Relaxed point defects in Bi2W3O12 (Pca21)

Each is one defect in a periodic cell, named by the atoms that it adds and removes. Nearby atoms may have rearranged, and its site needn't be the most stable one. Unless it was free, the lattice is the bulk crystal's, which may come from another functional.

One interstitial Cl atom (Bi32ClO192W48, atomic moments summing to 0.8 μB), loosely relaxed in r2SCAN:
273
Lattice="0 0 -10.926 10.8492 0 -5.463 0 -31.1804 0" pbc="T T T"
Bi 10.731 -1.283 -15.606
W 10.83 -27.047 -15.431
O 10.463 -17.929 -15.172
O 8.516 -2.345 -15.107
O 10.54 -25.231 -14.974
O 8.444 -9.631 -15.013
W 8.141 -7.797 -14.65
O 9.43 -15.58 -14.159
O 9.541 -31.176 -14.099
O 6.709 -15.594 -14.147
O 6.54 -11.21 -14.072
O 6.827 -0.017 -14.1
O 7.035 -26.792 -14.035
O 9.297 -19.985 -14.043
O 9.731 -4.407 -14.038
O 6.644 -19.453 -13.726
O 9.308 -11.747 -13.689
O 9.687 -27.336 -13.631
O 6.86 -23.607 -13.599
O 9.539 -7.558 -13.593
O 6.961 -3.86 -13.64
O 9.611 -23.164 -13.433
O 6.862 -8.013 -13.446
Bi 5.532 -29.905 -12.875
Bi 5.298 -16.863 -12.918
Bi 10.717 -16.862 -12.921
Bi 8.013 -14.313 -12.94
Bi 8.246 -1.288 -12.874
W 8.167 -27.065 -12.704
W 8.124 -19.718 -12.745
W 5.389 -11.459 -12.747
W 10.812 -11.454 -12.747
W 5.443 -4.138 -12.709
O 7.761 -28.853 -12.389
O 3.116 -17.935 -12.406
O 8.517 -17.914 -12.441
O 5.792 -13.25 -12.416
O 5.037 -2.345 -12.397
O 10.464 -2.344 -12.395
O 8.457 -25.234 -12.255
O 7.856 -21.541 -12.275
O 5.099 -9.631 -12.305
O 10.519 -9.629 -12.304
O 3.048 -25.219 -12.245
O 5.741 -5.961 -12.242
W 2.705 -23.386 -11.921
W 8.143 -23.404 -11.931
W 5.401 -7.797 -11.918
W 10.825 -7.795 -11.917
O 1.379 -15.605 -11.427
O 4.099 -15.572 -11.416
O 6.822 -15.602 -11.412
O 9.531 -15.561 -11.43
O 1.59 -11.187 -11.351
O 1.301 -0.011 -11.367
O 4.013 0 -11.368
O 6.727 -0.017 -11.366
O 9.439 0.002 -11.367
O 1.128 -26.786 -11.295
O 6.552 -26.804 -11.294
O 4.265 -20.006 -11.324
O 9.753 -19.917 -11.324
O 7.014 -11.192 -11.346
O 3.83 -4.391 -11.3
O 9.255 -4.391 -11.3
O 1.518 -19.45 -10.986
O 6.879 -19.37 -11.007
O 3.895 -27.329 -10.901
O 9.323 -27.334 -10.908
O 1.283 -23.614 -10.885
O 6.723 -23.589 -10.873
O 4.243 -11.728 -10.949
O 9.668 -11.726 -10.947
O 3.983 -7.58 -10.875
O 9.408 -7.576 -10.874
O 1.177 -3.842 -10.918
O 6.602 -3.841 -10.918
O 3.956 -23.154 -10.695
O 9.42 -23.223 -10.72
O 1.236 -8.03 -10.701
O 6.66 -8.031 -10.702
Bi 2.801 -16.859 -10.184
Bi 8.245 -16.853 -10.21
Bi 0.083 -14.324 -10.193
Bi 5.522 -14.314 -10.188
Bi 2.595 -29.906 -10.139
Bi 8.024 -29.915 -10.137
Bi 5.306 -1.287 -10.143
Bi 10.734 -1.284 -10.142
W 5.406 -27.062 -9.966
W 10.828 -27.044 -9.967
W 0.018 -19.723 -10.02
W 5.399 -19.676 -10.019
W 2.723 -11.458 -10.02
W 8.15 -11.457 -10.016
W 2.68 -4.138 -9.975
W 8.105 -4.137 -9.975
O 10.601 -17.844 -9.801
O 4.992 -17.894 -9.737
O 2.318 -13.248 -9.711
O 7.749 -13.248 -9.698
O 0.394 -28.84 -9.639
O 5.801 -28.849 -9.647
O 0.33 -21.56 -9.562
O 5.679 -21.531 -9.559
O 3.018 -9.632 -9.55
O 8.444 -9.63 -9.553
O 3.091 -2.347 -9.642
O 8.518 -2.346 -9.643
O 5.122 -25.221 -9.522
O 10.552 -25.222 -9.515
O 2.378 -5.961 -9.536
O 7.801 -5.96 -9.535
Cl 8.128 -21.244 -9.292
W 0.034 -23.385 -9.184
W 5.431 -23.396 -9.186
W 2.716 -7.8 -9.187
W 8.141 -7.798 -9.187
O 1.288 -15.585 -8.687
O 4 -15.569 -8.685
O 6.722 -15.607 -8.692
O 9.428 -15.583 -8.691
O 9.54 -31.177 -8.637
O 1.614 -26.784 -8.571
O 7.029 -26.793 -8.569
O 3.842 -19.958 -8.615
O 1.112 -11.204 -8.61
O 6.536 -11.199 -8.611
O 4.308 -4.409 -8.576
O 9.732 -4.408 -8.575
O 1.404 -0.015 -8.638
O 4.117 -0.001 -8.634
O 6.827 -0.017 -8.634
O 9.53 -19.694 -8.427
O 4.266 -27.319 -8.165
O 9.682 -27.325 -8.167
O 1.191 -19.44 -8.237
O 6.521 -19.308 -8.165
O 3.884 -11.747 -8.227
O 9.306 -11.737 -8.225
O 1.536 -3.861 -8.177
O 6.961 -3.86 -8.177
O 1.436 -23.63 -8.133
O 6.839 -23.578 -8.118
O 4.115 -7.56 -8.131
O 9.538 -7.558 -8.13
O 4.166 -23.183 -7.973
O 1.437 -8.014 -7.982
O 6.861 -8.015 -7.982
O 9.637 -23.198 -7.919
Bi 10.714 -16.87 -7.47
Bi 2.588 -14.305 -7.461
Bi 8.006 -14.319 -7.46
Bi 0.112 -29.902 -7.412
Bi 5.529 -29.915 -7.401
Bi 5.3 -16.861 -7.446
Bi 2.821 -1.292 -7.412
Bi 8.247 -1.291 -7.411
W 8.043 -19.753 -7.282
W 2.689 -19.723 -7.291
W 5.388 -11.457 -7.285
W 10.813 -11.455 -7.286
W 2.744 -27.051 -7.237
W 8.163 -27.059 -7.236
W 0.019 -4.137 -7.245
W 5.443 -4.138 -7.246
O 3.084 -17.931 -6.959
O 5.8 -13.248 -6.962
O 2.339 -28.844 -6.929
O 7.761 -28.85 -6.923
O 2.416 -21.559 -6.863
O 8.476 -17.954 -6.925
O 0.37 -13.243 -6.95
O 5.037 -2.346 -6.933
O 10.464 -2.344 -6.934
O 3.037 -25.226 -6.766
O 8.45 -25.232 -6.776
O 5.095 -9.631 -6.84
O 10.521 -9.627 -6.841
O 0.318 -5.96 -6.779
O 5.742 -5.961 -6.779
O 7.813 -21.53 -6.635
W 5.401 -7.797 -6.455
W 10.825 -7.796 -6.454
W 2.704 -23.389 -6.448
W 8.127 -23.403 -6.421
O 1.398 -15.586 -5.955
O 6.812 -15.606 -5.956
O 9.524 -15.601 -5.964
O 4.312 -19.995 -5.885
O 4.1 -15.572 -5.947
O 1.592 -11.183 -5.886
O 7.015 -11.188 -5.885
O 1.302 -0.012 -5.904
O 4.014 0.002 -5.906
O 6.724 -0.016 -5.902
O 9.437 0.003 -5.905
O 1.127 -26.798 -5.833
O 6.547 -26.798 -5.827
O 9.703 -19.996 -5.842
O 3.83 -4.392 -5.837
O 9.255 -4.39 -5.837
O 1.595 -19.49 -5.502
O 6.954 -19.435 -5.51
O 4.244 -11.731 -5.488
O 9.671 -11.722 -5.486
O 1.177 -3.842 -5.454
O 6.602 -3.841 -5.455
O 3.895 -27.342 -5.44
O 9.325 -27.342 -5.446
O 6.7 -23.659 -5.403
O 1.284 -23.588 -5.408
O 3.984 -7.577 -5.412
O 9.408 -7.577 -5.411
O 3.961 -23.161 -5.227
O 9.386 -23.201 -5.202
O 1.236 -8.032 -5.238
O 6.661 -8.031 -5.239
Bi 2.595 -29.904 -4.677
Bi 8.019 -29.907 -4.674
Bi 2.798 -16.853 -4.721
Bi 8.236 -16.902 -4.745
Bi 0.102 -14.303 -4.731
Bi 5.522 -14.316 -4.723
Bi 5.304 -1.287 -4.677
W 0.082 -19.665 -4.559
W 5.444 -19.725 -4.556
W 2.726 -11.456 -4.555
W 8.152 -11.456 -4.556
W 5.399 -27.049 -4.5
W 2.68 -4.138 -4.512
W 8.105 -4.136 -4.512
O 0.387 -28.837 -4.173
O 5.807 -28.843 -4.172
O 5.045 -17.936 -4.24
O 7.754 -13.252 -4.249
O 2.319 -13.246 -4.244
O 3.091 -2.346 -4.181
O 5.759 -21.563 -4.121
O 0.281 -21.533 -4.076
O 3.023 -9.63 -4.088
O 2.377 -5.961 -4.073
O 7.802 -5.961 -4.072
O 5.099 -25.229 -4.04
W 0.034 -23.375 -3.708
W 5.45 -23.384 -3.721
W 2.717 -7.798 -3.724
O 1.294 -15.594 -3.22
O 4.001 -15.579 -3.218
O 1.403 -0.011 -3.173
O 4.115 0.003 -3.174
O 1.613 -26.782 -3.107
O 3.901 -19.995 -3.114
O 1.113 -11.2 -3.149
O 4.307 -4.408 -3.113
O 1.272 -19.398 -2.826
O 3.885 -11.745 -2.764
O 4.261 -27.335 -2.697
O 1.459 -23.611 -2.691
O 4.115 -7.559 -2.668
O 1.536 -3.861 -2.715
O 4.186 -23.153 -2.503
O 1.438 -8.014 -2.519
Bi 2.582 -14.314 -1.99
Bi 0.109 -29.9 -1.947
Bi 2.82 -1.288 -1.947
W 2.742 -27.05 -1.773
W 2.715 -19.726 -1.817
W 0.019 -4.137 -1.783
O 2.333 -28.839 -1.455
O 0.364 -13.246 -1.5
O 2.389 -21.551 -1.387
O 0.317 -5.96 -1.316

One interstitial Cl atom (Bi32ClO192W48, charge +2, atomic moments summing to 0.8 μB), loosely relaxed in r2SCAN:
273
Lattice="0 0 -10.926 10.8492 0 -5.463 0 -31.1804 0" pbc="T T T"
Bi 10.724 -1.319 -15.612
W 10.83 -27.047 -15.462
O 10.483 -17.91 -15.127
O 8.517 -2.35 -15.099
O 10.54 -25.197 -15.012
O 8.453 -9.633 -14.998
W 8.141 -7.799 -14.639
O 6.736 -15.579 -14.128
O 9.443 -15.554 -14.119
O 6.543 -11.205 -14.062
O 6.809 -0.045 -14.1
O 9.531 -0.019 -14.098
O 6.982 -26.841 -14.047
O 9.283 -20.001 -14.03
O 9.727 -4.415 -14.035
O 9.47 -23.037 -13.845
O 9.657 -27.328 -13.683
O 6.618 -19.449 -13.676
O 9.317 -11.754 -13.679
O 9.533 -7.553 -13.579
O 6.954 -3.857 -13.64
O 6.667 -23.568 -13.39
O 6.857 -8.013 -13.44
Bi 5.51 -29.961 -12.856
Bi 5.317 -16.828 -12.881
Bi 10.742 -16.824 -12.878
Bi 8.022 -14.267 -12.901
Bi 8.239 -1.331 -12.889
W 8.15 -27.073 -12.739
W 8.119 -19.692 -12.721
W 5.392 -11.447 -12.737
W 10.818 -11.449 -12.737
W 5.437 -4.145 -12.709
O 8.455 -25.166 -12.459
O 7.774 -28.847 -12.394
O 3.034 -25.203 -12.375
W 8.517 -23.285 -12.382
O 3.089 -17.913 -12.439
O 8.507 -17.916 -12.44
O 5.802 -13.244 -12.397
O 5.025 -2.347 -12.397
O 10.455 -2.347 -12.395
O 7.804 -21.562 -12.251
O 5.093 -9.629 -12.299
O 10.518 -9.631 -12.3
O 5.744 -5.958 -12.231
W 2.925 -23.356 -12.13
W 5.403 -7.795 -11.906
W 10.827 -7.796 -11.906
O 1.4 -15.58 -11.393
O 4.115 -15.56 -11.391
O 6.823 -15.574 -11.394
O 9.536 -15.553 -11.389
O 1.291 -0.028 -11.373
O 4.009 -0.013 -11.375
O 6.719 -0.036 -11.372
O 9.432 -0.003 -11.37
O 1.13 -26.763 -11.322
O 6.559 -26.767 -11.286
O 4.305 -19.954 -11.318
O 9.724 -19.963 -11.316
O 1.598 -11.184 -11.337
O 7.023 -11.182 -11.337
O 3.823 -4.392 -11.298
O 9.248 -4.392 -11.299
O 9.719 -23.156 -11.088
O 3.865 -27.256 -10.958
O 9.309 -27.241 -10.953
O 4.249 -23.197 -10.977
O 1.539 -19.416 -10.94
O 6.965 -19.441 -10.937
O 4.252 -11.727 -10.937
O 9.675 -11.73 -10.938
O 3.989 -7.577 -10.859
O 9.414 -7.578 -10.859
O 1.172 -3.834 -10.916
O 6.597 -3.831 -10.916
O 1.599 -23.662 -10.743
O 1.241 -8.039 -10.697
O 6.666 -8.037 -10.698
O 7.165 -23.75 -10.551
Bi 0.112 -14.263 -10.179
Bi 5.534 -14.261 -10.179
Bi 5.295 -1.32 -10.153
Bi 2.595 -29.947 -10.127
Bi 8.011 -29.948 -10.135
Bi 2.813 -16.823 -10.143
Bi 8.234 -16.811 -10.133
Bi 10.722 -1.311 -10.15
W 5.359 -27.079 -9.989
W 10.836 -27.053 -10.007
W 0.03 -19.681 -9.994
W 5.455 -19.708 -9.995
W 2.733 -11.45 -10.007
W 8.158 -11.449 -10.008
W 2.671 -4.149 -9.974
W 8.096 -4.147 -9.975
O 5.702 -28.871 -9.769
Cl 7.929 -24.9 -9.803
O 0.358 -28.834 -9.711
O 5.058 -17.937 -9.664
O 10.473 -17.909 -9.672
O 2.333 -13.249 -9.694
O 7.752 -13.246 -9.693
O 0.382 -21.553 -9.619
O 5.76 -21.593 -9.631
O 3.089 -2.35 -9.633
O 8.517 -2.349 -9.635
O 5.141 -25.181 -9.528
O 10.572 -25.213 -9.522
W 0.308 -23.413 -9.47
O 3.029 -9.632 -9.535
O 8.454 -9.632 -9.536
O 2.366 -5.962 -9.534
O 7.792 -5.961 -9.534
W 2.717 -7.799 -9.175
W 8.141 -7.798 -9.176
W 5.309 -23.338 -9.139
O 1.313 -15.581 -8.664
O 4.018 -15.565 -8.657
O 6.735 -15.579 -8.665
O 9.438 -15.553 -8.656
O 1.57 -26.79 -8.598
O 3.855 -20.026 -8.572
O 9.278 -19.984 -8.576
O 1.119 -11.206 -8.599
O 6.543 -11.204 -8.599
O 4.303 -4.417 -8.573
O 9.727 -4.416 -8.573
O 1.394 -0.027 -8.645
O 4.099 -0.016 -8.637
O 6.812 -0.032 -8.642
O 9.52 -0.009 -8.641
O 6.955 -26.965 -8.544
O 9.364 -23.14 -8.263
O 4.226 -27.313 -8.228
O 9.634 -27.331 -8.218
O 3.851 -23.074 -8.209
O 1.197 -19.463 -8.216
O 6.61 -19.502 -8.214
O 3.891 -11.751 -8.215
O 9.316 -11.752 -8.215
O 1.531 -3.859 -8.175
O 6.954 -3.856 -8.176
O 4.109 -7.551 -8.116
O 9.533 -7.552 -8.116
O 1.258 -23.59 -7.999
O 1.433 -8.015 -7.977
O 6.857 -8.013 -7.977
O 6.52 -23.502 -7.859
Bi 5.508 -29.972 -7.38
Bi 0.092 -29.949 -7.396
Bi 5.314 -16.836 -7.415
Bi 10.737 -16.828 -7.419
Bi 2.6 -14.27 -7.439
Bi 8.017 -14.265 -7.436
Bi 2.808 -1.33 -7.429
Bi 8.237 -1.326 -7.427
W 2.72 -27.046 -7.272
W 2.698 -19.724 -7.26
W 8.121 -19.708 -7.262
W 5.392 -11.447 -7.274
W 10.818 -11.449 -7.273
W 8.15 -27.119 -7.223
W 0.014 -4.146 -7.244
W 5.438 -4.145 -7.245
O 3.102 -17.94 -6.964
O 8.488 -17.919 -6.975
O 7.799 -28.902 -6.879
O 2.333 -28.83 -6.947
O 3.026 -25.195 -6.863
O 8.382 -25.215 -6.938
O 0.382 -13.246 -6.935
O 5.803 -13.245 -6.935
O 5.023 -2.348 -6.935
O 10.453 -2.347 -6.936
O 7.864 -21.554 -6.765
O 5.093 -9.63 -6.836
O 10.518 -9.631 -6.836
O 0.32 -5.96 -6.768
O 5.745 -5.958 -6.767
O 2.368 -21.544 -6.734
W 8.198 -23.38 -6.5
W 2.738 -23.373 -6.44
W 5.403 -7.795 -6.443
W 10.827 -7.796 -6.443
O 1.131 -26.768 -5.864
O 4.31 -19.99 -5.853
O 9.73 -19.943 -5.851
O 1.402 -15.577 -5.933
O 4.115 -15.561 -5.931
O 6.824 -15.575 -5.93
O 9.537 -15.555 -5.928
O 1.598 -11.183 -5.874
O 7.022 -11.182 -5.874
O 1.291 -0.025 -5.914
O 4.014 -0.003 -5.917
O 6.71 -0.042 -5.904
O 9.437 -0.014 -5.907
O 6.563 -26.804 -5.834
O 3.822 -4.392 -5.835
O 9.248 -4.392 -5.836
O 3.889 -27.29 -5.494
O 9.314 -27.278 -5.485
O 4.197 -23.169 -5.462
O 9.666 -23.217 -5.542
O 1.532 -19.412 -5.471
O 6.962 -19.441 -5.474
O 4.252 -11.728 -5.474
O 9.675 -11.729 -5.474
O 1.17 -3.838 -5.452
O 6.597 -3.831 -5.454
O 3.99 -7.577 -5.396
O 9.414 -7.578 -5.397
O 1.505 -23.64 -5.197
O 6.991 -23.621 -5.182
O 1.241 -8.039 -5.234
O 6.666 -8.038 -5.234
Bi 8.015 -29.953 -4.666
Bi 2.582 -29.937 -4.675
Bi 2.815 -16.832 -4.688
Bi 8.236 -16.819 -4.683
Bi 0.114 -14.261 -4.716
Bi 5.534 -14.263 -4.715
Bi 5.292 -1.32 -4.68
W 5.389 -27.077 -4.532
W 0.023 -19.683 -4.533
W 5.452 -19.699 -4.534
W 2.733 -11.449 -4.544
W 8.157 -11.449 -4.544
W 2.67 -4.148 -4.512
W 8.097 -4.147 -4.512
O 0.341 -28.845 -4.258
O 5.758 -28.865 -4.243
O 5.049 -17.924 -4.22
O 2.331 -13.249 -4.231
O 7.752 -13.247 -4.231
O 3.083 -2.348 -4.176
O 5.149 -25.206 -4.077
O 5.782 -21.556 -4.087
O 0.333 -21.538 -4.097
O 3.029 -9.632 -4.073
O 2.367 -5.963 -4.071
O 7.792 -5.961 -4.072
W 5.523 -23.387 -3.806
W 0.02 -23.349 -3.76
W 2.716 -7.799 -3.712
O 1.307 -15.582 -3.2
O 4.017 -15.561 -3.197
O 1.386 -0.026 -3.182
O 4.093 -0.01 -3.18
O 1.569 -26.825 -3.141
O 3.85 -19.998 -3.112
O 1.119 -11.206 -3.136
O 4.301 -4.413 -3.111
O 4.229 -27.328 -2.755
O 4.004 -23.121 -2.772
O 3.891 -11.751 -2.752
O 1.19 -19.451 -2.746
O 4.109 -7.551 -2.653
O 1.53 -3.859 -2.713
O 1.225 -23.555 -2.49
O 1.433 -8.015 -2.514
Bi 2.595 -14.273 -1.978
Bi 2.806 -1.321 -1.965
Bi 0.082 -29.957 -1.927
W 2.715 -27.08 -1.816
W 2.696 -19.692 -1.799
W 0.014 -4.147 -1.782
O 2.34 -28.852 -1.478
O 0.38 -13.246 -1.472
O 2.424 -21.551 -1.307
O 0.32 -5.96 -1.304
